Relaxed structures from a DFT study of As on Ge's site at the I3 (T2) stacking fault on (0001) in Ge (P63/mmc)

They can include metastable forms, forms that only their symmetry keeps from distorting, and reference structures, such as a clean host or a free molecule. Many lattices were held, and may come from another functional. Learned potentials proposed many of the starting structures, and made any amorphous part.

A periodic cell with the fault and a point defect at one site (1 As and 191 Ge atoms, charge +1), relaxed in r2SCAN:
192
Lattice="11.9986 -6.9274 0 0 13.8548 0 0 0 26.3789" pbc="T T T"
Ge 6.001 -3.463 0.017
Ge 9.996 -3.461 0.014
Ge 0.005 0.004 0.002
Ge 3.994 0.004 0.002
Ge 8 0 0.018
Ge 2 3.458 0.002
Ge 6.003 3.466 0.014
Ge 9.998 3.464 0.017
Ge 0.001 6.929 0.017
Ge 3.999 6.929 0.017
Ge 7.999 6.927 0.017
Ge 2 10.388 0.014
Ge 5.999 -3.458 2.487
Ge 9.988 -3.456 2.482
Ge 4.036 -0.02 2.479
Ge 7.996 0 2.487
Ge 2 3.506 2.478
Ge 6.011 3.471 2.482
Ge 10.001 3.47 2.487
Ge 0.004 6.925 2.487
Ge 3.997 6.925 2.487
Ge 8.005 6.927 2.486
Ge 11.964 6.908 2.479
Ge 2.001 10.379 2.482
Ge 9.991 -5.752 3.339
Ge 7.993 -2.305 3.331
Ge 11.977 -2.312 3.339
As 2 1.155 3.327
Ge 6.007 1.175 3.339
Ge 9.999 1.155 3.328
Ge 4.021 4.615 3.339
Ge 8.005 4.622 3.331
Ge 2 8.076 3.331
Ge 6 8.082 3.327
Ge 0.014 11.529 3.339
Ge 3.986 11.529 3.339
Ge 9.988 -5.765 5.805
Ge 7.998 -2.308 5.8
Ge 11.988 -2.303 5.805
Ge 2.001 1.155 5.846
Ge 6.011 1.162 5.805
Ge 9.999 1.155 5.798
Ge 4.012 4.625 5.805
Ge 8.001 4.619 5.8
Ge 2 8.081 5.8
Ge 6 8.082 5.798
Ge 0.001 11.533 5.806
Ge 3.999 11.533 5.805
Ge 6.005 -3.466 6.635
Ge 9.995 -3.46 6.641
Ge 4.022 -0.011 6.623
Ge 8.006 -0.001 6.635
Ge 2.001 3.489 6.623
Ge 6.006 3.468 6.641
Ge 9.996 3.461 6.635
Ge 0.001 6.934 6.635
Ge 4.002 6.934 6.635
Ge 7.995 6.926 6.635
Ge 11.979 6.917 6.623
Ge 2.001 10.386 6.641
Ge 6 -3.464 9.108
Ge 9.997 -3.462 9.113
Ge 0.003 0.002 9.104
Ge 3.997 0.002 9.105
Ge 8 0 9.108
Ge 2 3.461 9.105
Ge 6.002 3.465 9.112
Ge 9.999 3.463 9.108
Ge 0 6.929 9.108
Ge 4 6.929 9.108
Ge 7.999 6.928 9.108
Ge 2 10.389 9.113
Ge 9.998 -5.773 9.931
Ge 4 -2.309 9.931
Ge 7.997 -2.308 9.936
Ge 1.999 1.155 9.933
Ge 5.999 1.155 9.931
Ge 9.999 1.154 9.935
Ge -0.001 4.619 9.931
Ge 3.999 4.619 9.931
Ge 8.001 4.619 9.935
Ge 1.999 8.08 9.936
Ge 5.999 8.082 9.934
Ge -0.001 11.545 9.931
Ge 10 -5.774 12.384
Ge 4.001 -2.307 12.384
Ge 7.999 -2.308 12.387
Ge 2 1.155 12.387
Ge 5.999 1.154 12.384
Ge 9.999 1.155 12.386
Ge 0.002 4.619 12.384
Ge 3.998 4.619 12.384
Ge 8 4.619 12.387
Ge 2 8.082 12.387
Ge 6 8.083 12.386
Ge 0 11.548 12.384
Ge 7.999 -4.618 13.21
Ge 2 -1.155 13.21
Ge 5.999 -1.154 13.212
Ge 9.999 -1.155 13.21
Ge -0.001 2.31 13.21
Ge 4 2.31 13.21
Ge 7.998 2.309 13.21
Ge 1.999 5.773 13.212
Ge 5.998 5.773 13.21
Ge 9.998 5.773 13.212
Ge 0 9.238 13.21
Ge 3.999 9.238 13.21
Ge 7.999 -4.618 15.687
Ge 1.999 -1.154 15.687
Ge 5.999 -1.154 15.689
Ge 9.998 -1.155 15.687
Ge -0.001 2.309 15.687
Ge 3.999 2.309 15.687
Ge 7.998 2.309 15.687
Ge 1.999 5.773 15.689
Ge 5.998 5.773 15.687
Ge 9.998 5.773 15.689
Ge -0.001 9.237 15.687
Ge 3.999 9.237 15.687
Ge 9.999 -5.772 16.512
Ge 4 -2.309 16.512
Ge 8 -2.309 16.512
Ge 2 1.155 16.511
Ge 5.999 1.156 16.512
Ge 9.999 1.155 16.512
Ge 0 4.619 16.512
Ge 4 4.619 16.512
Ge 7.999 4.619 16.512
Ge 2 8.083 16.512
Ge 5.999 8.083 16.512
Ge 0 11.546 16.512
Ge 9.997 -5.773 18.964
Ge 7.997 -2.31 18.965
Ge 11.996 -2.309 18.964
Ge 1.998 1.154 18.964
Ge 5.998 1.155 18.964
Ge 9.997 1.154 18.965
Ge 3.999 4.618 18.964
Ge 7.997 4.618 18.965
Ge 11.997 4.617 18.964
Ge 1.998 8.082 18.965
Ge 5.998 8.082 18.964
Ge 3.998 11.545 18.964
Ge 5.998 -3.464 19.79
Ge 9.998 -3.464 19.79
Ge -0.001 0 19.787
Ge 3.999 0 19.787
Ge 7.998 0 19.79
Ge 1.999 3.464 19.787
Ge 5.999 3.464 19.79
Ge 9.998 3.464 19.789
Ge -0.001 6.927 19.79
Ge 3.999 6.927 19.789
Ge 7.998 6.928 19.789
Ge 1.999 10.391 19.79
Ge 6 -3.463 22.264
Ge 9.999 -3.463 22.264
Ge 4.002 -0.001 22.261
Ge 8 0.001 22.264
Ge 2 3.467 22.261
Ge 6 3.465 22.264
Ge 9.999 3.464 22.264
Ge 0 6.928 22.264
Ge 4 6.928 22.264
Ge 7.999 6.928 22.263
Ge 11.996 6.927 22.261
Ge 2 10.391 22.264
Ge 9.999 -5.773 23.093
Ge 3.999 -2.308 23.093
Ge 7.998 -2.309 23.092
Ge 1.999 1.155 23.08
Ge 5.998 1.155 23.093
Ge 9.998 1.155 23.094
Ge 0 4.618 23.093
Ge 3.999 4.618 23.093
Ge 7.999 4.619 23.091
Ge 1.999 8.081 23.092
Ge 5.999 8.082 23.094
Ge 0 11.546 23.093
Ge 9.994 -5.77 25.565
Ge 7.996 -2.308 25.562
Ge 11.993 -2.306 25.566
Ge 1.999 1.155 25.551
Ge 6.003 1.157 25.566
Ge 9.998 1.155 25.565
Ge 4.004 4.621 25.566
Ge 8.001 4.62 25.562
Ge 1.999 8.079 25.562
Ge 5.998 8.082 25.565
Ge 0 11.54 25.566
Ge 3.999 11.54 25.566

A periodic cell with the fault and a point defect at one site (1 As and 191 Ge atoms, charge +1), relaxed in r2SCAN:
192
Lattice="11.9986 -6.9274 0 0 13.8548 0 0 0 26.3789" pbc="T T T"
Ge 6.006 -3.466 0.029
Ge 10.013 -3.446 0.037
As 0 0.001 0.025
Ge 4.007 -0.02 0.037
Ge 7.999 0.001 0.026
Ge 1.987 3.481 0.037
Ge 5.994 3.461 0.029
Ge 9.978 3.468 0.036
Ge 0 6.935 0.029
Ge 4 6.928 0.026
Ge 7.992 6.908 0.036
Ge 2.022 10.395 0.037
Ge 6.002 -3.464 2.498
Ge 10 -3.45 2.503
Ge 0.001 0.001 2.545
Ge 4.011 -0.006 2.503
Ge 8 0.001 2.496
Ge 2 3.477 2.503
Ge 5.999 3.463 2.498
Ge 9.988 3.459 2.503
Ge 0.001 6.93 2.498
Ge 4 6.928 2.496
Ge 7.989 6.921 2.503
Ge 2.012 10.386 2.503
Ge 9.977 -5.76 3.32
Ge 4.004 -2.312 3.338
Ge 7.994 -2.305 3.332
Ge 9.998 1.149 3.332
Ge 2.021 1.167 3.321
Ge 6.004 1.157 3.333
Ge 0 4.624 3.338
Ge 4.004 4.622 3.333
Ge 7.994 4.616 3.338
Ge 2 8.076 3.333
Ge 5.994 8.084 3.332
Ge 0 11.521 3.321
Ge 10.002 -5.774 5.799
Ge 4.002 -2.31 5.807
Ge 7.999 -2.308 5.803
Ge 1.997 1.153 5.799
Ge 6 1.155 5.803
Ge 9.999 1.154 5.803
Ge 0 4.621 5.807
Ge 4 4.619 5.803
Ge 7.997 4.617 5.807
Ge 2 8.082 5.803
Ge 5.999 8.082 5.803
Ge 0 11.549 5.8
Ge 6.002 -3.464 6.634
Ge 10 -3.462 6.63
Ge 0.001 0.001 6.631
Ge 4.001 0.001 6.63
Ge 8 0.001 6.633
Ge 2.001 3.465 6.63
Ge 5.999 3.464 6.634
Ge 10 3.464 6.63
Ge 0.001 6.93 6.634
Ge 4.001 6.928 6.633
Ge 8 6.928 6.63
Ge 2.001 10.392 6.63
Ge 6 -3.463 9.107
Ge 9.999 -3.464 9.105
Ge 0 0.001 9.107
Ge 3.999 0.001 9.105
Ge 7.999 0.001 9.107
Ge 2 3.463 9.105
Ge 5.999 3.464 9.107
Ge 10 3.465 9.105
Ge 0 6.928 9.107
Ge 3.999 6.928 9.107
Ge 8 6.929 9.105
Ge 1.999 10.392 9.105
Ge 9.998 -5.773 9.931
Ge 3.998 -2.309 9.929
Ge 7.998 -2.309 9.93
Ge 1.999 1.155 9.93
Ge 5.998 1.155 9.931
Ge 9.998 1.155 9.931
Ge -0.001 4.618 9.929
Ge 3.998 4.618 9.93
Ge 7.999 4.619 9.929
Ge 1.999 8.082 9.931
Ge 5.999 8.082 9.93
Ge -0.001 11.546 9.93
Ge 9.999 -5.772 12.383
Ge 3.999 -2.308 12.382
Ge 8 -2.308 12.383
Ge 2 1.156 12.383
Ge 5.999 1.155 12.383
Ge 9.999 1.156 12.383
Ge 0 4.619 12.382
Ge 3.999 4.619 12.383
Ge 7.999 4.62 12.382
Ge 2 8.084 12.383
Ge 6 8.083 12.383
Ge 0 11.547 12.383
Ge 7.998 -4.618 13.207
Ge 1.999 -1.154 13.208
Ge 5.998 -1.154 13.207
Ge 9.998 -1.154 13.207
Ge -0.001 2.31 13.207
Ge 3.999 2.31 13.207
Ge 7.998 2.31 13.207
Ge 1.999 5.774 13.207
Ge 5.999 5.773 13.207
Ge 9.998 5.773 13.207
Ge -0.001 9.237 13.208
Ge 3.999 9.237 13.207
Ge 7.998 -4.617 15.684
Ge 1.999 -1.154 15.684
Ge 5.998 -1.154 15.685
Ge 9.998 -1.154 15.685
Ge -0.001 2.31 15.684
Ge 3.999 2.31 15.684
Ge 7.998 2.31 15.685
Ge 1.999 5.774 15.685
Ge 5.998 5.773 15.685
Ge 9.997 5.773 15.684
Ge -0.001 9.237 15.684
Ge 3.999 9.237 15.685
Ge 9.999 -5.772 16.507
Ge 3.999 -2.308 16.51
Ge 7.999 -2.308 16.51
Ge 2 1.156 16.507
Ge 5.999 1.155 16.51
Ge 9.998 1.156 16.51
Ge 0 4.62 16.51
Ge 3.999 4.619 16.51
Ge 7.999 4.619 16.51
Ge 2 8.084 16.51
Ge 6 8.083 16.51
Ge 0 11.546 16.507
Ge 9.995 -5.771 18.96
Ge 3.998 -2.309 18.963
Ge 7.998 -2.309 18.962
Ge 11.997 -2.309 18.963
Ge 2.001 1.156 18.96
Ge 5.998 1.154 18.962
Ge 9.997 1.154 18.962
Ge 3.998 4.619 18.962
Ge 7.997 4.618 18.963
Ge 11.997 4.616 18.96
Ge 1.999 8.082 18.962
Ge 5.997 8.082 18.962
Ge 5.999 -3.464 19.786
Ge 9.998 -3.463 19.787
Ge -0.001 0.001 19.774
Ge 3.998 0.001 19.788
Ge 7.998 0.001 19.788
Ge 1.999 3.464 19.787
Ge 5.998 3.464 19.786
Ge 9.998 3.465 19.787
Ge -0.001 6.929 19.786
Ge 3.999 6.928 19.788
Ge 7.999 6.928 19.787
Ge 1.999 10.392 19.788
Ge 0.001 0.001 22.249
Ge 6.003 -3.464 22.26
Ge 10 -3.457 22.263
Ge 4.005 -0.002 22.263
Ge 8 0.001 22.262
Ge 2 3.47 22.263
Ge 5.997 3.463 22.26
Ge 9.995 3.462 22.263
Ge 0.001 6.931 22.26
Ge 4 6.928 22.262
Ge 7.995 6.926 22.263
Ge 2.005 10.39 22.263
Ge 10.004 -5.775 23.078
Ge 4.003 -2.311 23.091
Ge 7.998 -2.308 23.094
Ge 1.994 1.152 23.078
Ge 5.999 1.156 23.094
Ge 9.999 1.154 23.094
Ge 0 4.623 23.091
Ge 4 4.619 23.094
Ge 7.995 4.617 23.09
Ge 1.999 8.082 23.094
Ge 5.998 8.083 23.094
Ge 0 11.552 23.078
Ge 9.963 -5.751 25.555
Ge 4.011 -2.315 25.559
Ge 8 -2.314 25.564
Ge 2.034 1.175 25.555
Ge 5.994 1.156 25.564
Ge 10.001 1.158 25.564
Ge 0 4.632 25.559
Ge 3.998 4.614 25.564
Ge 7.988 4.612 25.558
Ge 1.996 8.086 25.564
Ge 6.003 8.083 25.564
Ge 0 11.505 25.555
